Relaxed crystal structures

FeNi4 (I4/m), relaxed in r2SCAN:
{"group": "I4/m", "cell": {"a": 5.539, "c": 3.514}, "sites": [["Fe", "2a", 0, 0, 0], ["Ni", "8h", 0.1985, 0.3991, 0]]}

FeNi4 (Cmmm), relaxed in r2SCAN:
{"group": "Cmmm", "cell": {"a": 17.489, "b": 3.508, "c": 3.513}, "sites": [["Fe", "4g", 0.101, 0, 0], ["Ni", "4h", 0.3997, 0, 0.5], ["Ni", "2b", 0.5, 0, 0], ["Ni", "2d", 0, 0, 0.5], ["Ni", "4h", 0.2006, 0, 0.5], ["Ni", "4g", 0.3009, 0, 0]]}

MnNi4 (I4/m), relaxed in r2SCAN:
{"group": "I4/m", "cell": {"a": 5.593, "c": 3.552}, "sites": [["Mn", "2a", 0, 0, 0], ["Ni", "8h", 0.195, 0.4027, 0]]}

MnNi4 (Cmmm), relaxed in r2SCAN:
{"group": "Cmmm", "cell": {"a": 17.693, "b": 3.53, "c": 3.537}, "sites": [["Mn", "4g", 0.1007, 0, 0], ["Ni", "4h", 0.3988, 0, 0.5], ["Ni", "2b", 0.5, 0, 0], ["Ni", "2d", 0, 0, 0.5], ["Ni", "4h", 0.2024, 0, 0.5], ["Ni", "4g", 0.2986, 0, 0]]}

NiPt (P4/mmm), no spin, relaxed in r2SCAN:
{"group": "P4/mmm", "cell": {"a": 2.702, "c": 3.539}, "sites": [["Ni", "1a", 0, 0, 0], ["Pt", "1d", 0.5, 0.5, 0.5]]}
